Relaxed structures: Fm-3m NaF(100) on P63/m LaBr3(10-10)

10 cells of NaF(100) on 3 of LaBr3(10-10), with [001] along [1-213]; the film is strained by +4.0% and +0.5% in the plane and −0.6% along its normal. The learned potential PET-MAD placed the film on the substrate, for up to three pairs of terminations. DFT then relaxed up to 6 Å on each side of the interface, with the rest of the substrate held and the rest of the film rigid, and the same atoms of each slab alone.

The interface (54 Br, 80 F, 18 La and 80 Na atoms), relaxed in r2SCAN+rVV10:
232
Lattice="4.5152 7.973 0 -9.0303 7.973 0 0 0 51.2" pbc="T T F"
Br -3.385 4.936 6.534
Br 1.13 4.936 6.534
Br -3.385 12.909 6.534
Br -7.9 9.798 8.001
Br -3.385 9.798 8.001
Br 1.13 9.798 8.001
La -1.125 4.005 8.315
La -5.64 11.977 8.315
La -1.125 11.977 8.315
Br -5.64 7.08 8.61
Br -1.125 7.08 8.61
Br 3.391 7.08 8.61
Br -3.386 4.815 10.271
Br 1.129 4.815 10.271
Br -3.386 12.788 10.271
La -7.902 7.946 10.55
La -3.387 7.946 10.55
La 1.128 7.946 10.55
Br -1.13 2.066 10.789
Br -5.645 10.039 10.789
Br -1.13 10.039 10.789
Br -5.644 6.712 12.257
Br -1.129 6.712 12.257
Br 3.386 6.712 12.257
Br -7.901 9.234 13.448
Br -3.386 9.234 13.448
Br 1.129 9.234 13.448
Br -3.386 5.865 14.915
Br 1.129 5.865 14.915
Br -3.386 13.838 14.915
La -5.644 7.973 15.154
La -1.129 7.973 15.154
La 3.386 7.973 15.154
Br -1.129 3.139 15.511
Br -5.644 11.113 15.511
Br -1.129 11.113 15.511
Br -7.901 8.82 17.1
Br -3.386 8.82 17.1
Br 1.129 8.82 17.1
La -3.386 3.986 17.456
La 1.129 3.986 17.456
La -3.386 11.96 17.456
Br -5.644 6.095 17.695
Br -1.129 6.095 17.695
Br 3.386 6.095 17.695
Br -1.129 2.725 19.162
Br -5.644 10.698 19.162
Br -1.129 10.698 19.162
Br -3.386 5.248 20.353
Br 1.129 5.248 20.353
Br -3.386 13.221 20.353
Br -7.904 9.887 21.805
Br -3.39 9.889 21.808
Br 1.133 9.883 21.808
La -1.131 4.018 22.062
La -5.645 11.993 22.063
La -1.126 11.99 22.061
Br -5.638 7.164 22.28
Br -1.129 7.162 22.285
Br 3.389 7.158 22.276
Br -3.382 4.882 23.995
Br 1.114 4.877 24
Br -3.379 12.853 23.991
La -7.895 7.965 24.226
La -3.388 7.974 24.242
La 1.13 7.954 24.233
Br -1.127 2.15 24.642
Br -5.649 10.144 24.635
Br -1.119 10.14 24.625
Br 3.397 6.933 25.955
Br -5.637 6.965 25.967
Br -1.141 6.997 25.988
F 1.199 4.266 28.748
F -6.96 9.048 28.714
F -3.765 9.821 28.695
F -0.599 10.627 28.744
Na -5.806 11.04 28.728
Na 0.056 2.289 28.781
F -1.967 3.474 28.757
Na -4.005 4.662 28.766
Na -0.829 5.462 28.759
F -6.048 5.828 28.837
Na 2.343 6.255 28.795
F -2.892 6.657 28.772
F 0.344 7.464 28.789
Na -4.919 7.838 28.79
F 3.457 8.285 28.842
Na -1.72 8.633 28.763
Na 1.439 9.459 28.82
Na -2.64 11.823 28.762
F -4.662 13.017 28.772
Na -3.555 15.013 28.803
F 0.072 2.28 31.048
Na -1.96 3.473 31.037
Na 1.204 4.264 31.027
F -3.992 4.654 31.044
F -0.831 5.462 31.033
Na -2.87 6.651 31.032
Na 0.302 7.452 31.044
F -4.908 7.855 31.043
F -1.738 8.645 31.031
Na -6.939 9.047 31.021
Na -3.771 9.835 31.012
Na -0.61 10.639 31.03
F -5.799 11.027 31.016
F -2.643 11.815 31.04
Na -4.666 13.02 31.036
Na -6.029 5.844 31.06
F 2.335 6.25 31.055
Na 3.457 8.253 31.067
F 1.421 9.455 31.065
F -3.544 15.024 31.057
Na 0.071 2.271 33.312
F -1.96 3.467 33.316
F 1.202 4.261 33.31
Na -3.992 4.657 33.311
Na -0.832 5.458 33.307
F -6.026 5.851 33.321
Na 2.33 6.251 33.315
F -2.867 6.652 33.31
F 0.295 7.45 33.316
Na -4.9 7.85 33.309
F 3.456 8.249 33.325
Na -1.739 8.646 33.305
F -6.931 9.045 33.309
Na 1.422 9.447 33.318
F -3.77 9.839 33.306
F -0.61 10.638 33.313
Na -5.799 11.033 33.3
Na -2.641 11.827 33.31
F -4.669 13.025 33.313
Na -3.542 15.023 33.316
F 0.069 2.267 35.584
Na -1.962 3.462 35.584
Na 1.198 4.26 35.584
F -3.994 4.658 35.584
F -0.834 5.456 35.584
Na -6.026 5.854 35.584
F 2.327 6.253 35.584
Na -2.866 6.652 35.584
Na 0.295 7.449 35.584
F -4.897 7.848 35.584
Na 3.456 8.246 35.584
F -1.737 8.645 35.584
Na -6.929 9.044 35.584
F 1.424 9.442 35.584
Na -3.769 9.841 35.584
Na -0.608 10.638 35.584
F -5.8 11.037 35.584
F -2.64 11.834 35.584
Na -4.672 13.03 35.584
F -3.543 15.023 35.584
Na 0.069 2.267 37.845
F -1.962 3.462 37.845
F 1.198 4.26 37.845
Na -3.994 4.658 37.845
Na -0.834 5.456 37.845
F -6.026 5.854 37.845
Na 2.327 6.253 37.845
F -2.866 6.652 37.845
F 0.295 7.449 37.845
Na -4.897 7.848 37.845
F 3.456 8.246 37.845
Na -1.737 8.645 37.845
F -6.929 9.044 37.845
Na 1.424 9.442 37.845
F -3.769 9.841 37.845
F -0.608 10.638 37.845
Na -5.8 11.037 37.845
Na -2.64 11.834 37.845
F -4.672 13.03 37.845
Na -3.543 15.023 37.845
F 0.069 2.267 40.105
Na -1.962 3.462 40.105
Na 1.198 4.26 40.105
F -3.994 4.658 40.105
F -0.834 5.456 40.105
Na -6.026 5.854 40.105
F 2.327 6.253 40.105
Na -2.866 6.652 40.105
Na 0.295 7.449 40.105
F -4.897 7.848 40.105
Na 3.456 8.246 40.105
F -1.737 8.645 40.105
Na -6.929 9.044 40.105
F 1.424 9.442 40.105
Na -3.769 9.841 40.105
Na -0.608 10.638 40.105
F -5.8 11.037 40.105
F -2.64 11.834 40.105
Na -4.672 13.03 40.105
F -3.543 15.023 40.105
Na 0.076 2.269 42.382
F -1.957 3.467 42.378
F 1.204 4.264 42.378
Na -3.988 4.661 42.382
Na -0.827 5.458 42.382
F -6.02 5.859 42.378
Na 2.334 6.256 42.382
F -2.86 6.656 42.378
F 0.301 7.454 42.378
Na -4.891 7.85 42.382
F 3.462 8.251 42.378
Na -1.73 8.648 42.382
F -6.923 9.048 42.378
Na 1.431 9.445 42.382
F -3.763 9.846 42.378
F -0.602 10.643 42.378
Na -5.794 11.04 42.382
Na -2.633 11.837 42.382
F -4.666 13.035 42.378
Na -3.536 15.026 42.382
Na -1.962 3.461 44.641
Na 1.199 4.258 44.641
Na -6.026 5.853 44.641
Na -2.865 6.65 44.641
Na 0.296 7.447 44.641
Na 3.456 8.245 44.641
Na -6.929 9.042 44.641
Na -3.768 9.839 44.641
Na -0.607 10.636 44.641
Na -4.671 13.028 44.641
F 0.071 2.266 44.673
F -3.993 4.658 44.673
F -0.832 5.455 44.673
F 2.328 6.253 44.673
F -4.896 7.847 44.673
F -1.735 8.645 44.673
F 1.425 9.442 44.673
F -5.799 11.037 44.673
F -2.638 11.834 44.673
F -3.541 15.023 44.673

The strained slab of Fm-3m NaF(100) alone (80 F and 80 Na atoms), relaxed in r2SCAN+rVV10:
160
Lattice="4.5152 7.973 0 -9.0303 7.973 0 0 0 30.24" pbc="T T F"
Na 0.07 2.263 7.185
F -1.963 3.459 7.155
F 1.2 4.257 7.154
Na -3.996 4.652 7.189
Na -0.836 5.455 7.187
F -6.026 5.85 7.156
Na 2.332 6.244 7.186
F -2.867 6.649 7.156
F 0.294 7.448 7.155
Na -4.9 7.845 7.185
F 3.457 8.24 7.154
Na -1.74 8.643 7.188
F -6.93 9.041 7.153
Na 1.422 9.435 7.187
F -3.771 9.838 7.156
F -0.61 10.635 7.157
Na -5.807 11.038 7.186
Na -2.641 11.83 7.188
F -4.672 13.024 7.154
Na -3.544 15.018 7.186
F 0.068 2.266 9.45
Na -1.964 3.461 9.447
Na 1.195 4.26 9.447
Na -6.031 5.85 9.448
Na -2.872 6.652 9.447
Na 0.293 7.447 9.448
Na -6.931 9.041 9.447
Na -3.773 9.84 9.448
Na -0.612 10.637 9.45
Na -4.675 13.025 9.448
F -3.996 4.656 9.454
F -0.835 5.457 9.452
F 2.325 6.25 9.451
F -4.901 7.844 9.452
Na 3.454 8.244 9.45
F -1.74 8.646 9.453
F 1.422 9.44 9.454
F -5.803 11.035 9.452
F -2.643 11.834 9.452
F -3.547 15.021 9.453
Na 0.069 2.266 11.726
F -1.962 3.462 11.724
F 1.197 4.261 11.723
Na -3.995 4.656 11.727
Na -0.835 5.454 11.725
F -6.026 5.853 11.725
Na 2.324 6.251 11.723
F -2.866 6.651 11.725
F 0.293 7.449 11.724
Na -4.899 7.845 11.726
F 3.455 8.245 11.725
Na -1.737 8.642 11.726
F -6.932 9.043 11.724
Na 1.422 9.441 11.726
F -3.771 9.84 11.724
F -0.609 10.638 11.725
Na -5.802 11.035 11.725
Na -2.641 11.834 11.725
F -4.673 13.028 11.724
Na -3.545 15.02 11.725
F 0.068 2.265 13.998
Na -1.963 3.461 13.998
Na 1.197 4.259 13.998
F -3.995 4.657 13.998
F -0.835 5.455 13.998
Na -6.027 5.853 13.998
F 2.326 6.252 13.998
Na -2.866 6.651 13.998
Na 0.294 7.448 13.998
F -4.898 7.847 13.998
Na 3.455 8.245 13.998
F -1.738 8.644 13.998
Na -6.93 9.043 13.998
F 1.423 9.441 13.998
Na -3.769 9.84 13.998
Na -0.609 10.637 13.998
F -5.801 11.036 13.998
F -2.641 11.833 13.998
Na -4.672 13.029 13.998
F -3.544 15.022 13.998
Na 0.068 2.265 16.258
F -1.963 3.461 16.258
F 1.197 4.259 16.258
Na -3.995 4.657 16.258
Na -0.835 5.455 16.258
F -6.027 5.853 16.258
Na 2.326 6.252 16.258
F -2.866 6.651 16.258
F 0.294 7.448 16.258
Na -4.898 7.847 16.258
F 3.455 8.245 16.258
Na -1.738 8.644 16.258
F -6.93 9.043 16.258
Na 1.423 9.441 16.258
F -3.769 9.84 16.258
F -0.609 10.637 16.258
Na -5.801 11.036 16.258
Na -2.641 11.833 16.258
F -4.672 13.029 16.258
Na -3.544 15.022 16.258
F 0.068 2.265 18.519
Na -1.963 3.461 18.519
Na 1.197 4.259 18.519
F -3.995 4.657 18.519
F -0.835 5.455 18.519
Na -6.027 5.853 18.519
F 2.326 6.252 18.519
Na -2.866 6.651 18.519
Na 0.294 7.448 18.519
F -4.898 7.847 18.519
Na 3.455 8.245 18.519
F -1.738 8.644 18.519
Na -6.93 9.043 18.519
F 1.423 9.441 18.519
Na -3.769 9.84 18.519
Na -0.609 10.637 18.519
F -5.801 11.036 18.519
F -2.641 11.833 18.519
Na -4.672 13.029 18.519
F -3.544 15.022 18.519
Na 0.075 2.268 20.796
F -1.957 3.466 20.792
F 1.203 4.263 20.792
Na -3.988 4.66 20.796
Na -0.828 5.457 20.796
F -6.021 5.858 20.792
Na 2.333 6.255 20.796
F -2.861 6.655 20.792
F 0.3 7.453 20.792
Na -4.891 7.849 20.796
F 3.461 8.25 20.792
Na -1.731 8.647 20.796
F -6.924 9.047 20.792
Na 1.43 9.444 20.796
F -3.764 9.845 20.792
F -0.603 10.642 20.792
Na -5.795 11.039 20.796
Na -2.634 11.836 20.796
F -4.667 13.034 20.792
Na -3.537 15.025 20.796
F 0.07 2.265 23.087
Na -1.963 3.46 23.055
Na 1.198 4.257 23.055
F -3.994 4.657 23.087
F -0.833 5.454 23.087
Na -6.026 5.852 23.055
F 2.327 6.252 23.087
Na -2.866 6.649 23.055
Na 0.295 7.446 23.055
F -4.897 7.846 23.087
Na 3.455 8.244 23.055
F -1.736 8.644 23.087
Na -6.929 9.041 23.055
F 1.425 9.441 23.087
Na -3.769 9.838 23.055
Na -0.608 10.636 23.055
F -5.8 11.036 23.087
F -2.639 11.833 23.087
Na -4.672 13.027 23.055
F -3.542 15.022 23.087
